Relaxed surfaces of CoPd5Si3 (Amm2)

Miller indices refer to the conventional cell with roughly a = 3.5 Å, b = 11.0 Å, c = 6.3 Å. A slab's termination, or an adsorbate's site, needn't be the most stable one. Unless it was free, the lattice is the bulk crystal's, which may come from another functional.

A (010) slab (2 Co, 10 Pd and 6 Si atoms, net moment 1.8 μB), relaxed in r2SCAN:
18
Lattice="3.5094 0 0 0 6.2928 0 0 0 24.0338" pbc="T T F"
Pd 1.755 1.603 7.284
Si 0 0.042 7.564
Pd 0 3.976 7.75
Si 1.755 3.134 9.183
Pd 1.755 5.705 9.239
Co 0 1.608 9.287
Pd 0 4.047 10.712
Si 0 0.124 11.041
Pd 1.755 1.882 11.336
Pd 1.755 5.028 12.698
Si 0 3.27 12.993
Pd 0 0.901 13.322
Co 0 4.754 14.747
Pd 1.755 2.558 14.795
Si 1.755 6.28 14.851
Pd 0 0.83 16.284
Si 0 3.188 16.47
Pd 1.755 4.75 16.75

A (102) slab (5 Co, 25 Pd and 15 Si atoms, net moment 5.3 μB), relaxed in r2SCAN with the first 15 atoms held:
45
Lattice="7.2997 0 0 1.2129 7.1982 0 0 0 24.7621" pbc="T T F"
Si 6.438 1.019 10.57
Co 4.93 2.802 10.594
Si 1.228 4.398 11.825
Si 3.972 6.718 11.825
Pd 2.59 2.332 11.937
Pd 5.782 5.031 11.937
Pd 4.853 0.61 12.405
Pd 7.105 2.514 12.405
Pd 1.481 6.881 12.521
Si 4.751 3.014 12.912
Co 3.243 4.797 12.937
Si 1.072 1.515 14.168
Si 6.84 6.393 14.168
Pd 0.903 4.328 14.28
Pd 4.095 7.026 14.28
Si 4.313 0.67 7.386
Pd 1.852 1.356 7.424
Si 7.135 3.057 7.386
Pd 6.868 5.597 7.424
Pd 4.666 3.114 7.769
Pd 1.945 4.109 7.853
Pd 4.137 5.963 7.853
Si 1.794 6.511 7.89
Co 6.429 1.029 8.233
Si 2.903 2.404 9.382
Si 5.66 4.735 9.382
Pd 4.254 0.272 9.776
Pd 7.537 3.049 9.776
Pd 1.469 0.47 10.044
Pd 7.805 5.827 10.044
Pd 3.223 4.821 10.273
Pd 3.156 2.588 14.734
Pd 5.436 4.516 14.734
Pd 5.906 1.648 14.809
Si 3.06 5.014 15.308
Co 1.551 6.798 15.256
Pd 1.052 1.986 16.539
Pd 6.379 6.491 16.539
Si 3.743 1.36 16.755
Si 6.55 3.733 16.755
Pd 4.115 3.767 17.095
Pd 1.361 4.81 17.087
Pd 3.543 6.656 17.087
Si 7.29 0.011 17.533
Co 5.844 1.722 17.536

A (011) slab (2 Co, 10 Pd and 6 Si atoms, net moment 2 μB), relaxed in r2SCAN with the first 7 atoms held:
18
Lattice="3.5094 0 0 0 6.4007 0 0 0 23.79" pbc="T T F"
Co 0 2.529 9.777
Pd 1.755 0.823 11.005
Si 1.755 3.287 11.118
Pd 0 5.01 11.17
Pd 0 2.441 12.62
Si 0 0.053 13.074
Pd 1.755 4.575 13.401
Pd 0 5.791 7.228
Si 0 3.389 7.609
Pd 1.755 1.67 7.886
Pd 1.755 4.452 8.943
Si 0 0.244 9.345
Pd 1.755 1.139 14.394
Si 0 3.284 14.882
Co 0 5.607 15.262
Pd 1.755 3.9 16.35
Si 1.755 6.321 16.507
Pd 0 1.574 16.623

A (131) slab (5 Co, 25 Pd and 15 Si atoms, net moment 7.1 μB), relaxed in r2SCAN with the first 14 atoms held:
45
Lattice="7.2052 0 0 -1.0386 7.2254 0 0 0 25.0018" pbc="T T F"
Pd 0.359 5.451 10.489
Si 2.81 0.389 10.69
Si 0.062 2.892 10.768
Si 3.566 4.313 11.869
Pd 5.2 6.15 11.96
Pd 0.713 1.156 12.412
Pd 3.49 1.924 12.448
Co 1.366 3.815 12.472
Pd 2.422 6.331 12.707
Pd 5.855 3.501 12.854
Si 5.558 0.942 13.133
Si 0.062 5.664 13.055
Si 1.857 2.363 14.233
Pd 3.49 4.199 14.325
Si 0.947 1.036 7.259
Pd 2.504 2.811 7.256
Co 5.916 0.518 7.709
Pd 4.153 5.041 7.744
Pd -0.277 5.907 7.711
Si 4.666 2.446 8.128
Pd 3.171 0.226 8.209
Pd -0.148 3.048 8.201
Si 1.8 4.889 8.294
Si 5.281 6.238 9.465
Pd 0.732 0.84 9.675
Pd 2.382 3.131 10.041
Pd 5.181 3.858 10.106
Co 3.068 5.758 10.103
Pd 5.143 1.063 10.264
Pd 5.196 6.452 14.783
Pd 0.721 7.203 14.823
Co 6.852 1.863 14.928
Pd 0.662 4.347 15.036
Pd 4.152 1.512 15.095
Si 2.863 6.231 15.524
Si 5.501 3.768 15.576
Pd 1.935 2.329 16.712
Si 0.321 0.49 16.847
Co 5.272 0.053 17.169
Pd 3.62 4.553 17.205
Pd 6.307 5.395 17.201
Pd 6.436 2.59 17.49
Pd 1.606 6.831 17.478
Si 4.133 2.026 17.555
Si 1.222 4.454 17.582
